Relaxed point defects in YPt4In4 (P63/mmc)

Each is one defect in a periodic cell, named by the atoms that it adds and removes. Nearby atoms may have rearranged, and its site needn't be the most stable one. Unless it was free, the lattice is the bulk crystal's, which may come from another functional.

One interstitial H atom (HIn24Pt24Y6), relaxed in r2SCAN with the lattice free:
55
Lattice="-6.8564 -3.9731 0 6.8438 -3.9513 0 0 -0.0001 20.1105" pbc="T T T"
In -4.574 -2.661 0.795
In -0.008 -2.653 0.832
In 4.558 -2.646 0.832
Pt 0.008 -5.306 1.892
Pt 4.543 -5.281 1.885
Pt 2.267 -1.322 1.885
In -2.29 -3.979 2.775
In 2.265 -3.948 2.825
In -0.027 -0.015 2.825
Pt 2.235 -6.592 3.536
Pt -0.034 -2.649 3.608
Pt 4.542 -2.626 3.608
Y -0.056 -5.27 5.024
Y 4.583 -5.222 5.024
H -3.826 -3.093 5.024
Y 2.235 -1.386 5.024
Pt -0.034 -2.649 6.44
Pt 4.542 -2.626 6.44
Pt 2.235 -6.592 6.512
In 2.265 -3.948 7.223
In -0.027 -0.015 7.223
In -2.29 -3.98 7.273
Pt 0.008 -5.306 8.156
Pt 4.543 -5.281 8.163
Pt 2.267 -1.322 8.163
In -0.008 -2.653 9.216
In 4.559 -2.646 9.216
In -4.574 -2.661 9.253
In -0.027 -5.286 10.905
In -2.293 -1.328 10.908
In 2.269 -1.33 10.908
Pt -4.583 -2.656 11.972
Pt -0.016 -2.649 11.953
Pt 4.551 -2.641 11.953
In -2.299 -3.974 12.905
In 2.266 -3.964 12.904
In -0.012 -0.008 12.904
Pt -0.017 -5.292 13.675
Pt -2.295 -1.333 13.675
Pt 2.272 -1.325 13.675
Y -4.58 -2.657 15.079
Y -0.013 -2.651 15.079
Y 4.554 -2.643 15.079
Pt -0.017 -5.292 16.484
Pt -2.295 -1.333 16.484
Pt 2.272 -1.325 16.484
In -2.299 -3.974 17.253
In 2.266 -3.964 17.255
In -0.012 -0.008 17.255
Pt -4.583 -2.656 18.187
Pt -0.016 -2.649 18.205
Pt 4.551 -2.641 18.205
In -0.027 -5.286 19.254
In -2.293 -1.328 19.251
In 2.269 -1.33 19.251

One Y vacancy (In32Pt32Y7), relaxed in r2SCAN:
71
Lattice="-9.133 0 0 4.5665 -7.9094 0 0 0 20.0689" pbc="T T T"
In -2.285 -6.59 0.869
In 2.285 -6.59 0.869
In -4.567 -2.638 0.869
In 0 -2.636 0.855
Pt -4.567 -5.273 1.875
Pt 0 -5.249 1.904
Pt -6.87 -1.33 1.904
Pt -2.263 -1.33 1.904
In -4.567 0 2.822
In -4.567 -7.835 2.953
In -6.785 -3.992 2.953
In -2.348 -3.992 2.953
Pt 0 -2.636 3.606
Pt -2.232 -6.621 3.66
Pt 2.232 -6.621 3.66
Pt -4.567 -2.577 3.66
Y 0 -5.256 5.017
Y -6.865 -1.327 5.017
Y -2.268 -1.327 5.017
Pt -2.232 -6.621 6.374
Pt 2.232 -6.621 6.374
Pt -4.567 -2.577 6.374
Pt 0 -2.636 6.429
In -4.567 -7.835 7.082
In -6.785 -3.992 7.082
In -2.348 -3.992 7.082
In -4.567 0 7.212
Pt 0 -5.249 8.131
Pt -6.87 -1.33 8.131
Pt -2.263 -1.33 8.131
Pt -4.567 -5.273 8.159
In -2.285 -6.59 9.166
In 2.285 -6.59 9.166
In -4.567 -2.638 9.166
In 0 -2.636 9.18
In -4.567 -5.273 10.868
In 0 -5.276 10.861
In -6.847 -1.317 10.861
In -2.286 -1.317 10.861
Pt -2.285 -6.59 11.904
Pt 2.285 -6.59 11.904
Pt -4.567 -2.639 11.904
Pt 0 -2.636 11.912
In -2.283 -3.954 12.856
In 2.283 -3.954 12.856
In -4.567 0 12.853
In 0 -0.001 12.856
Pt -4.567 -5.273 13.648
Pt 0 -5.274 13.646
Pt -6.849 -1.318 13.646
Pt -2.284 -1.318 13.646
Y -2.284 -6.591 15.052
Y 2.284 -6.591 15.052
Y -4.567 -2.637 15.052
Y 0 -2.636 15.052
Pt -4.567 -5.273 16.455
Pt 0 -5.274 16.457
Pt -6.849 -1.318 16.457
Pt -2.284 -1.318 16.457
In -2.283 -3.954 17.247
In 2.283 -3.954 17.247
In 0 -0.001 17.247
In -4.567 0 17.251
Pt -2.285 -6.59 18.199
Pt 2.285 -6.59 18.199
Pt -4.567 -2.639 18.199
Pt 0 -2.636 18.191
In -4.567 -5.273 19.236
In 0 -5.276 19.242
In -6.847 -1.317 19.242
In -2.286 -1.317 19.242

One Pt vacancy (In32Pt31Y8), relaxed in r2SCAN:
71
Lattice="-9.133 0 0 4.5665 -7.9094 0 0 0 20.0689" pbc="T T T"
In -2.294 -6.585 0.849
In 2.294 -6.585 0.849
In -4.567 -2.649 0.849
In 0 -2.636 0.829
Pt 0 -5.259 1.888
Pt -6.862 -1.325 1.888
Pt -2.271 -1.325 1.888
In -4.567 -7.896 2.85
In -6.838 -3.961 2.85
In -2.295 -3.961 2.85
In -4.567 0 2.797
Pt -2.298 -6.583 3.586
Pt 2.298 -6.583 3.586
Pt -4.567 -2.654 3.586
Pt 0 -2.636 3.608
Y -4.567 -5.273 4.99
Y 0 -5.274 5.022
Y -6.849 -1.318 5.022
Y -2.284 -1.318 5.022
Pt -2.285 -6.59 6.399
Pt 2.285 -6.59 6.399
Pt -4.567 -2.638 6.399
Pt 0 -2.636 6.403
In -2.284 -3.955 7.204
In 2.284 -3.955 7.204
In -4.567 0 7.193
In 0 0 7.204
Pt -4.567 -5.273 8.13
Pt 0 -5.275 8.139
Pt -6.848 -1.317 8.139
Pt -2.285 -1.317 8.139
In -2.283 -6.591 9.191
In 2.283 -6.591 9.191
In -4.567 -2.636 9.191
In 0 -2.636 9.192
In -4.567 -5.273 10.864
In 0 -5.274 10.87
In -6.849 -1.318 10.87
In -2.284 -1.318 10.87
Pt -2.284 -6.591 11.924
Pt 2.284 -6.591 11.924
Pt -4.567 -2.637 11.924
Pt 0 -2.636 11.922
In 4.567 -7.909 12.866
In -2.284 -3.955 12.866
In 2.284 -3.955 12.866
In -4.567 0 12.865
Pt -4.567 -5.273 13.648
Pt 0 -5.274 13.656
Pt -6.849 -1.318 13.656
Pt -2.284 -1.318 13.656
Y 0 -2.636 15.049
Y -2.286 -6.59 15.055
Y 2.286 -6.59 15.055
Y -4.567 -2.639 15.055
Pt -4.567 -5.273 16.462
Pt 0 -5.272 16.464
Pt -6.85 -1.319 16.464
Pt -2.283 -1.319 16.464
In -4.567 -7.906 17.237
In -6.847 -3.956 17.237
In -2.286 -3.956 17.237
In -4.567 0 17.267
Pt -2.299 -6.582 18.195
Pt 2.299 -6.582 18.195
Pt -4.567 -2.655 18.195
Pt 0 -2.636 18.165
In 0 -5.267 19.233
In -6.855 -1.321 19.233
In -2.278 -1.321 19.233
In -4.567 -5.273 19.296

One In vacancy (In31Pt32Y8), relaxed in r2SCAN:
71
Lattice="-9.133 0 0 4.5665 -7.9094 0 0 0 20.0689" pbc="T T T"
In -2.286 -6.59 0.838
In 2.286 -6.59 0.838
In -4.567 -2.64 0.838
In 0 -2.636 0.835
Pt -4.567 -5.273 1.901
Pt 0 -5.273 1.889
Pt -6.85 -1.318 1.889
Pt -2.283 -1.318 1.889
In -2.282 -3.954 2.834
In 2.282 -3.954 2.834
In -4.567 0 2.828
In 0 -0.001 2.834
Pt -2.283 -6.592 3.628
Pt 2.283 -6.592 3.628
Pt -4.567 -2.636 3.628
Pt 0 -2.636 3.622
Y -4.567 -5.273 5.024
Y 0 -5.292 5.02
Y -6.834 -1.309 5.02
Y -2.299 -1.309 5.02
Pt -2.266 -6.601 6.447
Pt 2.266 -6.601 6.447
Pt -4.567 -2.617 6.447
Pt 0 -2.636 6.407
In -2.268 -3.946 7.198
In 2.268 -3.946 7.198
In 0 -0.017 7.198
In -4.567 0 7.323
Pt -4.567 -5.273 8.019
Pt 0 -5.267 8.147
Pt -6.855 -1.321 8.147
Pt -2.278 -1.321 8.147
In 0 -2.636 9.205
In -2.432 -6.505 9.259
In 2.432 -6.505 9.259
In -4.567 -2.809 9.259
In 0 -5.292 10.854
In -6.834 -1.309 10.854
In -2.3 -1.309 10.854
Pt -2.209 -6.634 11.948
Pt 2.209 -6.634 11.948
Pt -4.567 -2.551 11.948
Pt 0 -2.636 11.952
In -4.567 -7.821 12.705
In -6.773 -3.999 12.705
In -2.36 -3.999 12.705
In -4.567 0 12.923
Pt 0 -5.242 13.64
Pt -6.877 -1.334 13.64
Pt -2.256 -1.334 13.64
Pt -4.567 -5.273 13.687
Y -2.296 -6.584 15.044
Y 2.296 -6.584 15.044
Y -4.567 -2.651 15.044
Y 0 -2.636 15.029
Pt 0 -5.272 16.43
Pt -6.851 -1.319 16.43
Pt -2.282 -1.319 16.43
Pt -4.567 -5.273 16.477
In -2.278 -3.952 17.24
In 2.278 -3.952 17.24
In -4.567 0 17.228
In 0 -0.006 17.24
Pt -2.281 -6.592 18.174
Pt 2.281 -6.592 18.174
Pt -4.567 -2.634 18.174
Pt 0 -2.636 18.174
In -4.567 -5.273 19.246
In 0 -5.276 19.226
In -6.847 -1.317 19.226
In -2.286 -1.317 19.226
